Relaxed crystal structures

HgNb2O6 (C2/m), relaxed in r2SCAN+D4:
{"group": "C2/m", "cell": {"a": 10.067, "b": 3.842, "c": 6.818, "beta": 112.58}, "sites": [["Hg", "2a", 0, 0, 0], ["Nb", "4i", 0.1799, 0, 0.6357], ["O", "4i", 0.0121, 0, 0.6945], ["O", "4i", 0.3229, 0, 0.8885], ["O", "4i", 0.3034, 0, 0.4345]]}

HgTi(BO3)2 (R-3), relaxed in r2SCAN+D4:
{"group": "R-3", "cell": {"a": 4.832, "c": 15.358}, "sites": [["Hg", "3a", 0, 0, 0], ["Ti", "3b", 0, 0, 0.5], ["B", "6c", 0, 0, 0.2399], ["O", "18f", 0.2564, -0.0491, 0.2407]]}

HgNbVO6 (Cm), relaxed in r2SCAN+D4:
{"group": "Cm", "cell": {"a": 9.774, "b": 3.731, "c": 6.748, "beta": 110.31}, "sites": [["Hg", "2a", 0, 0, 0], ["V", "2a", 0.1765, 0, 0.6422], ["Nb", "2a", 0.815, 0, 0.3705], ["O", "2a", 0.0143, 0, 0.6946], ["O", "2a", 0.3025, 0, 0.8726], ["O", "2a", 0.2998, 0, 0.4526], ["O", "2a", 0.9848, 0, 0.3023], ["O", "2a", 0.6745, 0, 0.1182], ["O", "2a", 0.687, 0, 0.5767]]}

HgNbVO6 (C2/m), relaxed in r2SCAN+D4:
{"group": "C2/m", "cell": {"a": 10.099, "b": 3.754, "c": 13.49, "beta": 107.03}, "sites": [["Hg", "4i", 0.0335, 0, 0.2537], ["V", "4i", 0.232, 0, 0.0851], ["Nb", "4i", 0.1691, 0, 0.5674], ["O", "4i", 0.0807, 0, 0.112], ["O", "4i", 0.3625, 0, 0.1918], ["O", "4i", 0.2615, 0, 0.9496], ["O", "4i", -0.0011, 0, 0.5971], ["O", "4i", 0.2952, 0, 0.69], ["O", "4i", 0.3105, 0, 0.4707]]}

HgTiMoO6 (Cm), relaxed in r2SCAN+D4:
{"group": "Cm", "cell": {"a": 9.678, "b": 3.759, "c": 6.887, "beta": 112.6}, "sites": [["Hg", "2a", 0, 0, 0], ["Mo", "2a", 0.1596, 0, 0.6014], ["Ti", "2a", 0.7983, 0, 0.3406], ["O", "2a", 0.0013, 0, 0.6748], ["O", "2a", 0.3059, 0, 0.8454], ["O", "2a", 0.28, 0, 0.4145], ["O", "2a", 0.9721, 0, 0.2966], ["O", "2a", 0.6564, 0, 0.0906], ["O", "2a", 0.672, 0, 0.5472]]}

HgTaVO6 (Cm), relaxed in r2SCAN+D4:
{"group": "Cm", "cell": {"a": 9.722, "b": 3.741, "c": 6.779, "beta": 111.13}, "sites": [["Hg", "2a", 0, 0, 0], ["V", "2a", 0.1732, 0, 0.6358], ["Ta", "2a", 0.8132, 0, 0.3706], ["O", "2a", 0.0115, 0, 0.6897], ["O", "2a", 0.3025, 0, 0.8667], ["O", "2a", 0.2986, 0, 0.4473], ["O", "2a", 0.9841, 0, 0.3035], ["O", "2a", 0.6698, 0, 0.1126], ["O", "2a", 0.6863, 0, 0.5714]]}
